Relaxed structures: P42/mnm SnO2(101) on R-3 CaSnO3(0001)

2 cells of SnO2(101) on 2 of CaSnO3(0001), with [10-1] along [1-210]; the film is strained by +0.3% and −4.0% in the plane and +1.5% along its normal. The learned potential PET-MAD placed the film on the substrate, for up to three pairs of terminations. DFT then relaxed up to 6 Å on each side of the interface, with the rest of the substrate held and the rest of the film rigid, and the same atoms of each slab alone.

The interface (16 Ca, 104 O and 44 Sn atoms), relaxed in r2SCAN+rVV10:
164
Lattice="5.5036 0 0 0 9.5325 0 0 0 53.76" pbc="T T F"
Ca 0.001 -0.001 7.402
Ca 2.753 4.766 7.402
O 3.435 0.041 8.07
O 1.07 1.768 8.072
O 3.75 2.955 8.073
O 0.683 4.807 8.07
O 3.822 6.534 8.072
O 0.999 7.722 8.073
Sn 0.001 3.176 9.094
Sn 2.753 7.942 9.094
Sn 2.752 1.588 9.309
Sn 0.001 6.354 9.309
O 4.527 1.83 10.378
O 1.655 3.001 10.38
O 4.83 4.697 10.381
O 1.775 6.596 10.378
O 4.407 7.768 10.38
O 2.079 9.463 10.381
Ca 2.753 4.765 11.329
Ca 0.001 9.531 11.329
Ca 0 3.178 12.207
Ca 2.752 7.944 12.207
O 3.876 0.171 13.144
O 0.962 1.324 13.144
O 3.418 3.271 13.144
O 1.124 4.937 13.144
O 3.713 6.091 13.144
O 0.666 8.037 13.144
Sn 2.752 1.589 14.118
Sn 0 6.355 14.118
Sn 0 0 14.498
Sn 2.752 4.766 14.498
O 1.79 0.264 15.471
O 4.379 1.418 15.471
O 2.086 3.084 15.471
O 4.542 5.031 15.471
O 1.628 6.184 15.471
O 4.838 7.85 15.471
Ca 0 3.178 16.409
Ca 2.752 7.944 16.409
Ca 2.752 1.589 17.292
Ca 0 6.355 17.292
O 0.666 1.683 18.229
O 3.876 3.348 18.229
O 0.962 4.502 18.229
O 3.418 6.449 18.229
O 1.124 8.114 18.229
O 3.713 9.268 18.229
Sn 0 0 19.202
Sn 2.752 4.766 19.202
Sn 0 3.178 19.583
Sn 2.752 7.944 19.583
O 4.838 1.495 20.556
O 1.79 3.442 20.556
O 4.379 4.596 20.556
O 2.086 6.261 20.556
O 4.542 8.208 20.556
O 1.628 9.362 20.556
Ca 2.766 1.57 21.532
Ca 0.008 6.371 21.488
Ca 0.01 0.091 22.376
Ca 2.772 4.675 22.375
O 3.71 6.497 23.339
O 0.837 7.749 23.347
O 3.491 0.04 23.381
O 1.205 1.817 23.386
O 3.853 2.869 23.378
O 0.748 4.859 23.386
Sn 2.636 7.976 24.386
Sn 0.093 3.147 24.515
Sn 5.38 6.313 24.589
Sn 2.851 1.623 24.722
O 4.796 4.666 25.581
O 2.078 9.531 25.591
O 4.643 1.715 25.741
O 1.823 3.082 25.74
O 1.421 6.911 25.768
O 4.12 7.421 25.773
Ca 2.705 5.124 26.169
Ca 5.469 9.186 26.167
O 1.097 0.385 28.142
O 1.183 5.135 28.131
O 3.944 9.244 28.126
O 3.841 4.465 28.155
Sn 5.047 5.857 28.934
Sn 2.3 8.521 28.917
Sn 4.999 1.167 28.977
Sn 2.242 3.689 28.996
O 3.304 2.096 29.707
O 0.551 2.754 29.712
O 3.367 6.891 29.656
O 0.617 7.492 29.651
O 4.89 5.133 30.846
O 2.143 9.246 30.836
O 4.889 0.373 30.864
O 2.132 4.48 30.876
Sn 3.215 1.237 31.626
Sn 0.459 3.606 31.632
Sn 3.219 6.027 31.592
Sn 0.469 8.361 31.587
O 1.566 2.117 32.432
O 4.316 2.728 32.434
O 1.572 6.889 32.425
O 4.326 7.498 32.422
O 3.114 0.342 33.48
O 0.359 4.508 33.481
O 3.114 5.108 33.48
O 0.359 9.274 33.481
Sn 1.477 1.235 34.304
Sn 4.23 3.618 34.303
Sn 1.477 6.001 34.304
Sn 4.23 8.385 34.303
O 5.343 2.127 35.127
O 2.596 2.728 35.124
O 5.343 6.894 35.127
O 2.596 7.494 35.124
O 1.393 0.342 36.177
O 4.141 4.508 36.178
O 1.393 5.108 36.177
O 4.141 9.274 36.178
Sn 5.26 1.235 37.001
Sn 2.509 3.618 37
Sn 5.26 6.001 37.001
Sn 2.509 8.385 37
O 3.623 2.127 37.824
O 0.875 2.728 37.821
O 3.623 6.894 37.824
O 0.875 7.494 37.821
O 5.176 0.342 38.874
O 2.421 4.508 38.875
O 5.176 5.108 38.874
O 2.421 9.274 38.875
Sn 3.54 1.235 39.698
Sn 0.789 3.618 39.697
Sn 3.54 6.001 39.698
Sn 0.789 8.385 39.697
O 1.902 2.127 40.521
O 4.658 2.728 40.518
O 1.902 6.894 40.521
O 4.658 7.494 40.518
O 3.447 0.352 41.569
O 0.693 4.504 41.568
O 3.447 5.118 41.569
O 0.693 9.27 41.568
Sn 1.799 1.206 42.394
Sn 4.552 3.647 42.394
Sn 1.799 5.972 42.394
Sn 4.552 8.413 42.394
O 0.13 2.107 43.128
O 2.88 2.747 43.125
O 0.13 6.874 43.128
O 2.88 7.513 43.125
O 1.665 0.363 44.329
O 4.416 4.491 44.328
O 1.665 5.129 44.329
O 4.416 9.257 44.328
Sn 5.481 1.398 45.034
Sn 2.728 3.453 45.032
Sn 5.481 6.164 45.034
Sn 2.728 8.219 45.032
O 3.851 2.047 45.91
O 1.099 2.806 45.91
O 3.851 6.813 45.91
O 1.099 7.572 45.91

The strained slab of P42/mnm SnO2(101) alone (56 O and 28 Sn atoms), relaxed in r2SCAN+rVV10:
84
Lattice="5.5036 0 0 0 9.5325 0 0 0 32" pbc="T T F"
O 1.23 0.404 7.099
O 3.981 4.425 7.099
O 1.23 5.17 7.099
O 3.981 9.191 7.099
Sn 5.108 1.06 7.971
Sn 2.356 3.768 7.971
Sn 5.108 5.826 7.971
Sn 2.356 8.535 7.971
O 3.425 2.099 8.675
O 0.674 2.73 8.675
O 3.425 6.865 8.675
O 0.674 7.496 8.675
O 4.96 0.346 9.869
O 2.207 4.483 9.869
O 4.96 5.112 9.869
O 2.208 9.249 9.869
Sn 3.292 1.251 10.609
Sn 0.539 3.578 10.609
Sn 3.292 6.017 10.609
Sn 0.54 8.344 10.609
O 1.645 2.11 11.43
O 4.397 2.718 11.43
O 1.645 6.877 11.43
O 4.397 7.485 11.43
O 3.189 0.332 12.48
O 0.434 4.498 12.481
O 3.189 5.098 12.48
O 0.434 9.264 12.481
Sn 1.552 1.224 13.304
Sn 4.305 3.608 13.303
Sn 1.552 5.991 13.304
Sn 4.305 8.374 13.303
O 5.418 2.117 14.127
O 2.671 2.718 14.124
O 5.418 6.883 14.127
O 2.671 7.484 14.124
O 1.468 0.332 15.177
O 4.216 4.498 15.178
O 1.468 5.098 15.177
O 4.216 9.264 15.178
Sn 5.335 1.224 16.001
Sn 2.584 3.608 16
Sn 5.335 5.991 16.001
Sn 2.584 8.374 16
O 3.698 2.117 16.824
O 0.95 2.718 16.821
O 3.698 6.883 16.824
O 0.95 7.484 16.821
O 5.251 0.332 17.874
O 2.496 4.498 17.875
O 5.251 5.098 17.874
O 2.496 9.264 17.875
Sn 3.615 1.224 18.698
Sn 0.864 3.608 18.697
Sn 3.615 5.991 18.698
Sn 0.864 8.374 18.697
O 1.977 2.117 19.521
O 4.733 2.718 19.518
O 1.977 6.883 19.521
O 4.733 7.484 19.518
O 3.522 0.341 20.569
O 0.768 4.493 20.568
O 3.522 5.107 20.569
O 0.768 9.26 20.568
Sn 1.874 1.195 21.394
Sn 4.627 3.636 21.394
Sn 1.874 5.961 21.394
Sn 4.627 8.403 21.394
O 0.205 2.097 22.128
O 2.955 2.736 22.125
O 0.205 6.863 22.128
O 2.955 7.503 22.125
O 1.74 0.352 23.329
O 4.491 4.48 23.328
O 1.74 5.119 23.329
O 4.491 9.246 23.328
Sn 0.053 1.387 24.034
Sn 2.803 3.443 24.032
Sn 0.053 6.154 24.034
Sn 2.803 8.209 24.032
O 3.926 2.037 24.91
O 1.174 2.796 24.91
O 3.926 6.803 24.91
O 1.174 7.562 24.91
